Relaxed surfaces of Ta3B4 (Immm)

Miller indices refer to the conventional cell with roughly a = 3.1 Å, b = 3.3 Å, c = 14.0 Å. A slab's termination, or an adsorbate's site, needn't be the most stable one. Unless it was free, the lattice is the bulk crystal's, which may come from another functional.

A (112) slab (20 B and 15 Ta atoms), relaxed in r2SCAN:
35
Lattice="4.5404 0 0 -0.1066 7.3627 0 0 0 24.5365" pbc="T T F"
B 1.232 1.476 7.503
Ta 3.478 2.083 7.748
B 0.07 5.787 7.732
B 0.136 0.129 7.86
Ta 2.307 6.688 8.049
B 3.472 4.524 8.129
Ta 1.214 3.839 8.25
B 3.569 0.736 9.636
B 2.381 5.111 9.826
Ta 1.294 1.421 9.851
Ta 0.101 5.965 10.123
Ta 3.568 3.158 10.362
B 2.379 6.816 10.371
B 1.299 3.853 10.591
B 1.396 0.029 11.789
Ta 3.662 0.726 12.006
B 0.216 4.417 11.989
Ta 2.483 5.267 12.268
Ta 1.412 2.446 12.531
B 0.211 6.118 12.548
B 3.677 3.143 12.748
B 3.668 6.681 13.946
Ta 1.506 0.014 14.174
B 2.588 3.719 14.165
Ta 0.325 4.569 14.413
Ta 3.779 1.751 14.686
B 2.586 5.423 14.711
B 1.504 2.436 14.9
Ta 3.753 6.696 16.287
B 1.494 6.011 16.408
Ta 2.66 3.846 16.487
B 0.397 3.043 16.677
Ta 1.595 1.089 16.789
B 0.357 4.748 16.805
B 3.841 1.696 17.033

A (001) slab (8 B and 6 Ta atoms), relaxed in r2SCAN:
14
Lattice="3.1343 0 0 0 3.2851 0 0 0 27.0931" pbc="T T F"
Ta 1.567 0 7.503
B 0 1.643 8.179
B 1.567 1.643 9.108
Ta 0 0 10.046
B 1.567 1.643 10.943
B 0 1.643 11.907
Ta 1.567 0 12.639
Ta 0 1.643 14.454
B 1.567 0 15.186
B 0 0 16.151
Ta 1.567 1.643 17.047
B 0 0 17.985
B 1.567 0 18.914
Ta 0 1.643 19.59

A (110) slab (40 B and 30 Ta atoms), relaxed in r2SCAN:
70
Lattice="4.5404 0 0 0 14.0095 0 0 0 26.2385" pbc="T T F"
B 0.039 6.166 7.548
B 0.039 7.843 7.548
Ta 2.293 7.005 7.695
B 3.498 4.974 8.192
B 3.498 9.036 8.192
B 1.231 1.957 8.61
Ta 3.464 2.624 8.645
Ta 1.221 4.435 8.614
Ta 1.221 9.574 8.614
Ta 3.464 11.385 8.645
B 1.231 12.053 8.61
B 0.132 0.881 9.493
B 0.132 13.129 9.493
Ta 2.392 0 9.681
B 2.352 6.129 9.797
Ta 0.084 7.005 9.821
B 2.352 7.88 9.797
B 3.584 1.857 10.822
Ta 3.557 4.412 10.841
Ta 3.557 9.598 10.841
B 3.584 12.152 10.822
Ta 1.299 2.609 10.86
B 1.276 5.138 10.869
B 1.276 8.871 10.869
Ta 1.299 11.4 10.86
Ta 0.215 0 11.913
B 2.493 0.896 11.924
B 2.493 13.113 11.924
B 0.194 6.113 12.048
Ta 2.454 7.005 12.032
B 0.194 7.896 12.048
B 1.413 1.868 13.104
Ta 3.671 2.599 13.108
Ta 1.403 4.406 13.131
B 3.661 5.137 13.134
B 3.661 8.873 13.134
Ta 1.403 9.603 13.131
Ta 3.671 11.411 13.108
B 1.413 12.141 13.104
Ta 2.62 0 14.206
B 0.339 0.892 14.191
B 0.339 13.118 14.191
B 2.58 6.108 14.315
Ta 0.318 7.005 14.325
B 2.58 7.901 14.315
B 3.797 1.866 15.37
Ta 1.516 2.593 15.397
Ta 3.775 4.396 15.378
B 1.49 5.148 15.416
B 1.49 8.862 15.416
Ta 3.775 9.614 15.378
Ta 1.516 11.416 15.397
B 3.797 12.143 15.37
Ta 0.449 0 16.418
B 2.721 0.876 16.441
B 2.721 13.134 16.441
Ta 2.682 7.005 16.558
B 0.402 6.124 16.746
B 0.402 7.886 16.746
Ta 3.852 2.569 17.624
Ta 1.609 4.38 17.593
B 3.843 5.048 17.629
B 3.843 8.961 17.629
Ta 1.609 9.629 17.593
Ta 3.852 11.44 17.624
B 1.575 2.031 18.046
B 1.575 11.979 18.046
Ta 2.78 0 18.544
B 0.495 0.839 18.69
B 0.495 13.171 18.69

A (015) slab (20 B and 15 Ta atoms), relaxed in r2SCAN:
35
Lattice="3.1343 0 0 1.5671 10.7942 0 0 0 24.1908" pbc="T T F"
B 1.567 5.779 7.468
B 3.134 9.961 7.556
Ta 1.567 3.404 7.768
B 3.134 5.135 7.795
Ta 3.134 7.537 7.915
B 1.567 9.312 7.875
Ta 3.134 0.877 7.987
B 1.567 1.672 9.577
B 1.567 8.187 9.571
Ta 1.567 5.842 9.816
Ta 3.134 9.996 9.978
Ta 3.134 3.388 10.115
B 3.134 1.03 10.314
B 3.134 7.549 10.285
B 1.567 10.669 11.697
B 1.567 4.151 11.76
Ta 1.567 8.315 11.934
Ta 1.567 1.703 12.095
Ta 3.134 5.886 12.257
B 3.134 10.049 12.43
B 3.134 3.532 12.494
B 3.134 2.376 13.876
B 1.567 6.651 13.906
Ta 3.134 0.018 14.076
Ta 1.567 4.204 14.213
Ta 3.134 8.358 14.375
B 1.567 1.734 14.614
B 3.134 6.013 14.62
Ta 3.134 2.529 16.203
B 3.134 4.888 16.316
Ta 1.567 6.663 16.275
Ta 1.567 0.002 16.423
B 1.567 9.065 16.396
B 1.567 4.239 16.634
B 3.134 8.421 16.723

A (114) slab (24 B and 18 Ta atoms), relaxed in r2SCAN:
42
Lattice="4.5404 0 0 2.057 8.3448 0 0 0 25.395" pbc="T T F"
B 4.578 5.097 7.512
Ta 1.188 3.144 7.585
B 3.464 3.817 7.874
Ta 2.27 5.9 8.081
B 4.549 6.698 8.119
B 5.673 8.042 8.081
Ta 1.309 0.306 8.433
Ta 3.58 1.871 9.271
B 2.395 3.919 9.383
B 1.308 2.479 9.748
Ta 4.643 4.669 9.882
B 3.465 6.852 9.939
B 2.376 5.422 10.346
Ta 5.726 7.439 10.35
B 4.747 2.669 11.234
Ta 1.396 0.635 11.251
B 3.669 1.25 11.638
Ta 2.477 3.414 11.747
B 5.835 5.605 11.85
B 4.751 4.162 12.248
Ta 3.559 6.198 12.231
B 2.593 1.435 13.147
Ta 5.842 7.744 13.164
B 3.565 8.337 13.545
Ta 4.867 2.183 13.648
B 3.674 4.347 13.757
Ta 1.407 4.962 14.144
B 2.597 2.928 14.161
B 0.427 0.175 15.049
Ta 3.675 6.503 15.045
Ta 2.701 0.928 15.513
B 5.936 7.091 15.456
B 1.495 3.119 15.647
B 4.949 1.678 16.012
Ta 3.764 3.726 16.124
Ta 1.494 5.292 16.962
B 3.728 5.9 17.314
B 4.852 7.244 17.276
Ta 2.59 8.042 17.314
B 3.88 1.78 17.521
Ta 1.615 2.453 17.81
B 2.766 0.5 17.884
